Relaxed structures from a DFT study of Mg on Si's site at the Frank partial of interstitial type in Si (Fd-3m)

They can include metastable forms and reference structures, such as a clean host or a free molecule. Learned potentials proposed many of the starting structures, and made any amorphous part.

The defect in the dipole's cell (MgSi623), relaxed in r2SCAN with forces of up to 0.11 eV/Å left:
624
Lattice="20.0514 -20.3168 -0.0005 20.2121 20.3168 -0.0013 0 0 15.3992" pbc="T T T"
Si 25.362 -12.389 0.016
Si 18.649 -9.758 0.024
Si 14.104 -9.172 0.002
Si 20.9 -9.012 0.046
Si 25.549 6.784 0.04
Si 18.796 9.021 0.04
Si 25.557 9.176 0.003
Si 21.042 9.772 0.018
Si 14.341 12.404 0.02
Si 25.377 -10.045 0.062
Si 27.665 -9.517 0.107
Si 27.658 -7.134 0.124
Si 14.129 -6.778 0.052
Si 20.922 -6.661 0.09
Si 29.922 -6.551 0.134
Si 23.202 -5.973 0.109
Si 16.365 -5.903 0.089
Si 23.243 -3.596 0.148
Si 16.379 -3.521 0.135
Si 11.794 -2.812 0.13
Si 18.658 -2.743 0.141
Si 21.03 2.747 0.132
Si 27.889 2.824 0.118
Si 23.307 3.529 0.119
Si 16.451 3.602 0.147
Si 23.318 5.909 0.067
Si 16.494 5.979 0.104
Si 9.782 6.562 0.132
Si 18.771 6.669 0.081
Si 12.046 7.145 0.122
Si 12.055 9.528 0.106
Si 14.334 10.059 0.061
Si 29.938 -4.153 0.178
Si 25.529 -2.886 0.172
Si 18.707 -0.37 0.201
Si 20.982 0.374 0.199
Si 14.164 2.899 0.178
Si 9.763 4.165 0.177
Si 25.517 -0.464 0.283
Si 14.172 0.479 0.297
Si 11.913 -0.294 0.433
Si 27.776 0.307 0.425
Si 8.303 -1.339 1.471
Si 31.389 1.35 1.465
Si 6.015 -1.135 1.593
Si 33.739 -1.113 1.644
Si 33.677 1.148 1.585
Si 19.749 -19.149 1.73
Si 35.849 -1.941 1.728
Si 5.958 1.126 1.65
Si 3.849 1.958 1.728
Si 37.815 1.98 1.718
Si 22.092 18.351 1.723
Si 19.944 19.158 1.736
Si 17.562 -15.996 1.819
Si 19.759 -15.21 1.827
Si 6.384 -4.769 1.84
Si 8.501 -3.635 1.843
Si 31.183 3.646 1.832
Si 33.3 4.778 1.829
Si 19.938 15.219 1.849
Si 22.132 16.009 1.831
Si 24.126 -16.059 1.856
Si 26.45 -13.25 1.938
Si 13.069 -13.213 1.859
Si 19.758 -12.88 1.862
Si 15.253 -12.239 1.872
Si 21.992 -12.144 1.91
Si 15.26 -9.882 1.927
Si 10.772 -9.58 1.877
Si 17.494 -9.031 1.935
Si 10.845 -7.2 1.89
Si 33.334 -4.727 1.893
Si 35.629 -4.242 1.864
Si 6.37 4.741 1.89
Si 28.822 7.206 1.88
Si 22.185 9.03 1.948
Si 28.858 9.585 1.883
Si 24.409 9.887 1.926
Si 17.706 12.158 1.918
Si 24.424 12.245 1.886
Si 19.939 12.887 1.895
Si 26.607 13.222 1.867
Si 13.256 13.263 1.944
Si 28.76 -10.437 2.026
Si 22.012 -9.808 1.971
Si 24.293 -9.183 1.991
Si 31.005 -7.487 2.043
Si 24.309 -6.82 2.03
Si 17.519 -6.669 2.012
Si 12.97 -6.038 1.978
Si 19.781 -5.89 2.022
Si 12.963 -3.6 2.044
Si 26.719 3.605 2.032
Si 19.91 5.891 2.01
Si 26.705 6.042 1.967
Si 22.17 6.667 1.989
Si 15.389 6.828 2.025
Si 8.702 7.5 2.04
Si 15.415 9.192 1.989
Si 17.687 9.821 1.963
Si 10.971 10.449 2.029
Si 26.59 -6.2 2.053
Si 26.624 -3.792 2.088
Si 19.811 -3.526 2.062
Si 28.902 -3.146 2.137
Si 22.099 -2.793 2.077
Si 15.226 -2.748 2.067
Si 22.121 -0.416 2.131
Si 17.569 0.415 2.135
Si 24.46 2.745 2.051
Si 17.593 2.793 2.075
Si 10.794 3.158 2.139
Si 19.879 3.526 2.054
Si 13.071 3.805 2.091
Si 13.109 6.212 2.052
Si 15.303 -0.347 2.192
Si 24.387 0.349 2.18
Si 28.812 -0.708 2.424
Si 10.879 0.72 2.43
Si 8.827 -0.069 3.334
Si 30.864 0.08 3.327
Si 5.041 -1.928 3.54
Si 34.653 1.937 3.532
Si 32.538 -1.584 3.564
Si 2.887 -1.16 3.639
Si 36.809 1.174 3.632
Si 7.156 1.598 3.571
Si 20.767 -18.358 3.658
Si 20.848 -16.02 3.736
Si 16.459 -15.234 3.748
Si 36.846 -1.14 3.652
Si 2.855 1.152 3.653
Si 34.502 4.226 3.745
Si 18.933 18.36 3.669
Si 23.058 -15.261 3.782
Si 16.421 -12.912 3.792
Si 23.089 -12.947 3.83
Si 18.639 -12.12 3.783
Si 11.903 -10.245 3.801
Si 18.651 -9.78 3.844
Si 14.048 -9.179 3.824
Si 9.7 -6.544 3.806
Si 5.182 -4.217 3.756
Si 9.725 -4.153 3.791
Si 32.251 -3.869 3.815
Si 7.449 3.883 3.815
Si 29.954 4.16 3.779
Si 29.968 6.549 3.795
Si 32.096 7.709 3.782
Si 27.727 10.245 3.816
Si 21.048 12.113 3.825
Si 27.777 12.61 3.796
Si 23.26 12.921 3.807
Si 16.617 12.963 3.84
Si 23.226 15.243 3.763
Si 16.646 15.277 3.793
Si 18.862 16.016 3.769
Si 25.37 -12.39 3.863
Si 25.415 -10.047 3.895
Si 27.689 -9.517 3.944
Si 20.904 -9.018 3.908
Si 14.123 -6.786 3.903
Si 20.923 -6.668 3.942
Si 16.368 -5.929 3.947
Si 23.32 5.909 3.917
Si 18.771 6.669 3.931
Si 25.552 6.784 3.891
Si 18.796 9.021 3.891
Si 25.568 9.177 3.852
Si 21.041 9.771 3.869
Si 14.327 10.059 3.91
Si 14.339 12.404 3.87
Si 27.661 -7.133 3.973
Si 29.923 -6.549 3.983
Si 23.203 -5.976 3.961
Si 29.94 -4.151 4.027
Si 23.243 -3.6 3.999
Si 16.383 -3.535 3.99
Si 25.529 -2.887 4.022
Si 11.797 -2.815 3.978
Si 18.661 -2.754 3.995
Si 20.982 0.371 4.049
Si 21.03 2.745 3.982
Si 27.886 2.823 3.967
Si 14.165 2.893 4.024
Si 23.307 3.528 3.969
Si 16.451 3.601 3.996
Si 9.761 4.167 4.028
Si 16.494 5.979 3.954
Si 9.781 6.564 3.982
Si 12.044 7.147 3.972
Si 12.043 9.53 3.955
Si 25.516 -0.465 4.132
Si 18.708 -0.378 4.053
Si 14.175 0.47 4.14
Si 11.914 -0.297 4.28
Si 27.775 0.306 4.274
Si 8.302 -1.34 5.321
Si 31.387 1.349 5.314
Si 6.015 -1.135 5.443
Si 33.674 1.147 5.434
Si 33.737 -1.115 5.495
Si 5.957 1.127 5.501
Si 19.751 -19.139 5.586
Si 17.359 -9.074 5.642
Si 35.848 -1.939 5.579
Si 3.848 1.959 5.58
Si 37.814 1.984 5.566
Si 22.091 18.353 5.574
Si 19.945 19.164 5.589
Si 24.123 -16.058 5.709
Si 17.56 -15.988 5.669
Si 19.77 -15.236 5.657
Si 13.052 -13.219 5.704
Si 19.781 -12.907 5.682
Si 15.226 -12.25 5.709
Si 15.182 -9.892 5.746
Si 10.79 -9.58 5.742
Si 10.847 -7.2 5.741
Si 6.385 -4.769 5.691
Si 33.333 -4.727 5.744
Si 35.628 -4.241 5.715
Si 8.503 -3.636 5.692
Si 31.176 3.644 5.681
Si 6.368 4.743 5.743
Si 33.291 4.773 5.677
Si 28.828 7.207 5.734
Si 28.871 9.587 5.74
Si 24.426 12.245 5.736
Si 19.939 12.887 5.745
Si 26.609 13.222 5.717
Si 19.937 15.219 5.699
Si 22.131 16.011 5.682
Si 26.449 -13.248 5.791
Si 22.007 -12.136 5.756
Si 22.078 -9.8 5.806
Si 24.339 -9.186 5.813
Si 12.969 -6.037 5.829
Si 26.708 6.043 5.819
Si 22.171 6.667 5.839
Si 22.188 9.03 5.796
Si 15.411 9.192 5.837
Si 17.684 9.821 5.812
Si 24.414 9.887 5.774
Si 17.705 12.157 5.768
Si 13.255 13.263 5.795
Si 28.752 -10.436 5.883
Si 31.004 -7.486 5.893
Si 24.314 -6.819 5.883
Si 17.526 -6.715 5.885
Si 26.592 -6.197 5.902
Si 19.789 -5.92 5.885
Si 26.628 -3.788 5.937
Si 12.964 -3.6 5.893
Si 19.81 -3.545 5.916
Si 22.099 -2.798 5.929
Si 15.226 -2.745 5.915
Si 24.461 2.745 5.901
Si 17.593 2.793 5.924
Si 19.879 3.526 5.903
Si 26.721 3.606 5.884
Si 13.071 3.801 5.938
Si 19.911 5.891 5.859
Si 13.109 6.21 5.9
Si 15.388 6.828 5.875
Si 8.701 7.5 5.892
Si 10.964 10.45 5.884
Si 28.905 -3.143 5.987
Si 22.12 -0.419 5.98
Si 15.303 -0.346 6.037
Si 24.387 0.349 6.03
Si 17.569 0.415 5.984
Si 10.793 3.157 5.988
Si 28.813 -0.705 6.275
Si 10.879 0.718 6.278
Si 8.828 -0.07 7.184
Si 30.865 0.082 7.179
Si 5.037 -1.924 7.39
Si 32.538 -1.583 7.416
Si 7.157 1.598 7.421
Si 34.65 1.933 7.381
Si 20.763 -18.331 7.516
Si 2.883 -1.153 7.489
Si 36.847 -1.135 7.503
Si 2.848 1.162 7.505
Si 36.81 1.181 7.484
Si 18.932 18.36 7.518
Si 20.836 -15.983 7.604
Si 23.056 -15.255 7.636
Si 16.442 -15.239 7.596
Si 16.389 -12.91 7.637
Si 18.614 -12.246 7.558
Si 5.182 -4.214 7.605
Si 9.726 -4.153 7.641
Si 29.959 4.166 7.633
Si 34.489 4.221 7.594
Si 29.977 6.555 7.649
Si 32.11 7.717 7.641
Si 27.779 12.611 7.647
Si 23.226 15.244 7.613
Si 16.646 15.277 7.643
Si 18.861 16.017 7.619
Si 23.088 -12.941 7.683
Si 25.369 -12.386 7.718
Si 11.938 -10.236 7.669
Si 14.095 -9.169 7.715
Si 9.701 -6.544 7.657
Si 32.25 -3.869 7.666
Si 7.449 3.883 7.666
Si 25.553 6.784 7.741
Si 18.796 9.021 7.739
Si 25.569 9.177 7.702
Si 21.042 9.772 7.717
Si 27.727 10.245 7.666
Si 21.049 12.113 7.674
Si 14.338 12.404 7.72
Si 23.261 12.922 7.657
Si 16.616 12.963 7.69
Si 25.39 -10.043 7.763
Mg 18.7 -9.645 7.785
Si 27.672 -9.517 7.806
Si 21.116 -8.989 7.759
Si 27.659 -7.133 7.824
Si 14.124 -6.778 7.752
Si 20.965 -6.66 7.803
Si 29.922 -6.549 7.834
Si 16.364 -5.92 7.797
Si 23.222 -5.944 7.814
Si 16.38 -3.534 7.831
Si 11.798 -2.815 7.827
Si 18.659 -2.753 7.841
Si 21.031 2.745 7.832
Si 27.892 2.829 7.818
Si 23.308 3.528 7.819
Si 16.451 3.602 7.845
Si 23.321 5.909 7.767
Si 16.494 5.979 7.803
Si 9.781 6.564 7.833
Si 18.771 6.669 7.781
Si 12.044 7.146 7.822
Si 12.044 9.529 7.805
Si 14.326 10.059 7.76
Si 29.938 -4.151 7.878
Si 23.264 -3.576 7.85
Si 25.544 -2.869 7.872
Si 18.708 -0.377 7.9
Si 20.982 0.371 7.898
Si 14.164 2.894 7.872
Si 9.761 4.166 7.878
Si 25.525 -0.453 7.983
Si 14.174 0.472 7.987
Si 11.914 -0.297 8.129
Si 27.781 0.315 8.125
Si 8.302 -1.34 9.171
Si 31.391 1.355 9.165
Si 6.015 -1.134 9.293
Si 33.738 -1.111 9.345
Si 33.677 1.151 9.289
Si 19.748 -19.136 9.434
Si 35.848 -1.939 9.428
Si 5.958 1.128 9.351
Si 3.85 1.961 9.43
Si 37.817 1.998 9.417
Si 22.089 18.356 9.423
Si 19.943 19.166 9.437
Si 17.559 -15.97 9.518
Si 19.751 -15.163 9.52
Si 19.744 -12.803 9.55
Si 6.385 -4.767 9.54
Si 8.503 -3.636 9.542
Si 31.183 3.651 9.534
Si 33.298 4.787 9.533
Si 19.937 15.219 9.548
Si 22.131 16.013 9.531
Si 24.123 -16.055 9.56
Si 13.075 -13.202 9.562
Si 26.449 -13.247 9.643
Si 15.254 -12.211 9.583
Si 21.998 -12.119 9.603
Si 10.79 -9.579 9.595
Si 10.849 -7.2 9.592
Si 33.333 -4.727 9.595
Si 35.628 -4.24 9.564
Si 6.368 4.744 9.594
Si 28.829 7.208 9.585
Si 22.188 9.03 9.645
Si 28.872 9.587 9.59
Si 24.414 9.888 9.624
Si 17.706 12.157 9.617
Si 24.427 12.246 9.585
Si 19.939 12.887 9.594
Si 26.609 13.223 9.566
Si 13.255 13.264 9.645
Si 28.752 -10.436 9.736
Si 15.223 -9.852 9.667
Si 22.101 -9.783 9.693
Si 24.356 -9.179 9.725
Si 31.004 -7.486 9.744
Si 24.321 -6.812 9.732
Si 12.97 -6.034 9.681
Si 19.775 -5.897 9.719
Si 12.965 -3.597 9.743
Si 26.722 3.608 9.734
Si 19.911 5.891 9.708
Si 26.709 6.044 9.669
Si 22.172 6.668 9.688
Si 15.389 6.828 9.724
Si 8.701 7.5 9.743
Si 15.411 9.192 9.687
Si 17.685 9.821 9.661
Si 10.965 10.45 9.734
Si 17.38 -8.941 9.787
Si 17.486 -6.621 9.761
Si 26.598 -6.193 9.755
Si 26.631 -3.785 9.788
Si 19.813 -3.53 9.762
Si 28.907 -3.141 9.838
Si 22.101 -2.789 9.775
Si 15.226 -2.74 9.763
Si 22.123 -0.413 9.831
Si 17.569 0.416 9.831
Si 24.463 2.748 9.752
Si 17.593 2.794 9.772
Si 10.794 3.157 9.838
Si 19.88 3.527 9.752
Si 13.072 3.801 9.787
Si 13.109 6.209 9.75
Si 15.302 -0.344 9.884
Si 24.389 0.352 9.88
Si 28.816 -0.702 10.124
Si 10.88 0.718 10.128
Si 8.828 -0.069 11.033
Si 30.867 0.085 11.028
Si 5.035 -1.923 11.239
Si 34.655 1.944 11.234
Si 32.539 -1.581 11.265
Si 2.881 -1.151 11.338
Si 36.848 -1.133 11.35
Si 36.811 1.182 11.331
Si 7.157 1.597 11.271
Si 20.76 -18.324 11.358
Si 20.83 -15.975 11.447
Si 2.845 1.165 11.353
Si 34.508 4.234 11.445
Si 18.932 18.361 11.367
Si 23.052 -15.252 11.485
Si 16.462 -15.218 11.454
Si 16.426 -12.896 11.495
Si 23.08 -12.938 11.528
Si 18.631 -12.067 11.496
Si 11.911 -10.235 11.537
Si 9.701 -6.544 11.506
Si 5.181 -4.213 11.454
Si 9.726 -4.153 11.491
Si 32.252 -3.867 11.516
Si 7.449 3.883 11.516
Si 29.959 4.164 11.483
Si 29.977 6.554 11.499
Si 32.109 7.718 11.491
Si 27.727 10.246 11.516
Si 21.049 12.113 11.523
Si 27.778 12.611 11.496
Si 23.26 12.922 11.505
Si 16.617 12.963 11.539
Si 23.226 15.244 11.461
Si 16.646 15.277 11.491
Si 18.862 16.017 11.468
Si 25.365 -12.385 11.568
Si 25.422 -10.044 11.635
Si 18.629 -9.727 11.59
Si 14.057 -9.166 11.576
Si 20.897 -9.006 11.584
Si 14.125 -6.769 11.608
Si 20.924 -6.656 11.64
Si 23.321 5.911 11.617
Si 18.771 6.669 11.63
Si 25.553 6.785 11.591
Si 18.796 9.021 11.588
Si 25.569 9.178 11.552
Si 21.041 9.771 11.566
Si 14.327 10.059 11.61
Si 14.339 12.403 11.57
Si 27.695 -9.516 11.671
Si 27.664 -7.132 11.676
Si 29.925 -6.548 11.685
Si 23.205 -5.97 11.658
Si 16.346 -5.847 11.662
Si 29.941 -4.15 11.728
Si 23.245 -3.594 11.697
Si 16.367 -3.485 11.705
Si 25.531 -2.883 11.722
Si 11.797 -2.814 11.677
Si 18.658 -2.739 11.69
Si 20.984 0.378 11.748
Si 21.032 2.749 11.682
Si 27.889 2.825 11.669
Si 14.165 2.893 11.722
Si 23.309 3.531 11.669
Si 16.451 3.602 11.694
Si 9.761 4.166 11.728
Si 16.494 5.978 11.652
Si 9.781 6.563 11.683
Si 12.045 7.145 11.672
Si 12.044 9.528 11.656
Si 25.518 -0.462 11.832
Si 18.71 -0.368 11.751
Si 14.175 0.472 11.838
Si 11.915 -0.296 11.98
Si 27.777 0.308 11.975
Si 8.302 -1.34 13.019
Si 31.392 1.354 13.015
Si 6.014 -1.134 13.142
Si 33.679 1.151 13.137
Si 33.739 -1.111 13.195
Si 5.956 1.127 13.2
Si 19.751 -19.136 13.28
Si 35.849 -1.939 13.276
Si 3.848 1.961 13.279
Si 37.815 1.987 13.269
Si 22.09 18.353 13.273
Si 19.946 19.167 13.284
Si 24.12 -16.056 13.409
Si 17.561 -15.988 13.369
Si 19.754 -15.191 13.38
Si 13.074 -13.208 13.409
Si 19.751 -12.858 13.412
Si 15.256 -12.228 13.426
Si 10.844 -7.198 13.445
Si 6.384 -4.767 13.389
Si 33.335 -4.726 13.444
Si 35.629 -4.24 13.413
Si 8.502 -3.635 13.391
Si 31.185 3.649 13.383
Si 6.366 4.742 13.443
Si 33.303 4.783 13.38
Si 28.826 7.207 13.434
Si 28.859 9.586 13.448
Si 24.425 12.246 13.435
Si 19.939 12.886 13.444
Si 26.608 13.223 13.415
Si 19.938 15.218 13.397
Si 22.132 16.011 13.38
Si 26.447 -13.249 13.491
Si 21.989 -12.137 13.456
Si 15.265 -9.871 13.472
Si 22.011 -9.801 13.509
Si 10.771 -9.579 13.454
Si 24.293 -9.18 13.539
Si 17.5 -9.014 13.519
Si 12.966 -6.031 13.532
Si 26.708 6.043 13.519
Si 22.171 6.668 13.538
Si 22.185 9.031 13.494
Si 15.414 9.191 13.536
Si 17.686 9.821 13.51
Si 24.41 9.888 13.472
Si 17.706 12.157 13.467
Si 13.257 13.264 13.495
Si 28.763 -10.438 13.594
Si 31.006 -7.486 13.594
Si 24.311 -6.817 13.579
Si 17.514 -6.651 13.557
Si 26.592 -6.198 13.603
Si 19.779 -5.883 13.569
Si 26.625 -3.791 13.637
Si 12.962 -3.592 13.598
Si 19.811 -3.519 13.61
Si 22.1 -2.789 13.625
Si 15.216 -2.715 13.629
Si 24.462 2.747 13.601
Si 17.593 2.797 13.623
Si 19.879 3.528 13.603
Si 26.72 3.607 13.583
Si 13.073 3.8 13.638
Si 19.911 5.892 13.559
Si 13.111 6.208 13.6
Si 15.39 6.827 13.574
Si 8.7 7.5 13.593
Si 10.973 10.449 13.59
Si 28.903 -3.144 13.687
Si 22.123 -0.412 13.68
Si 15.297 -0.327 13.747
Si 17.568 0.421 13.684
Si 24.388 0.351 13.73
Si 10.795 3.156 13.688
Si 28.814 -0.706 13.974
Si 10.88 0.718 13.978
Si 8.828 -0.071 14.882
Si 30.866 0.082 14.877
Si 5.038 -1.926 15.089
Si 32.538 -1.583 15.114
Si 7.157 1.596 15.12
Si 34.655 1.941 15.083
Si 20.763 -18.339 15.211
Si 2.884 -1.156 15.188
Si 36.847 -1.139 15.2
Si 2.849 1.157 15.203
Si 36.81 1.174 15.182
Si 18.933 18.359 15.214
Si 20.835 -15.997 15.297
Si 23.051 -15.258 15.335
Si 16.464 -15.227 15.301
Si 16.427 -12.905 15.343
Si 18.641 -12.097 15.348
Si 5.182 -4.215 15.304
Si 9.723 -4.15 15.342
Si 29.96 4.162 15.331
Si 34.508 4.23 15.294
Si 29.976 6.552 15.347
Si 32.111 7.714 15.337
Si 27.774 12.611 15.346
Si 23.226 15.243 15.311
Si 16.647 15.278 15.341
Si 18.863 16.016 15.317
Si 23.081 -12.943 15.379
Si 11.939 -10.238 15.366
Si 9.696 -6.541 15.357
Si 32.25 -3.869 15.365
Si 7.451 3.881 15.363
Si 27.709 10.246 15.365
Si 21.048 12.113 15.373
Si 23.26 12.921 15.356
Si 16.618 12.963 15.389
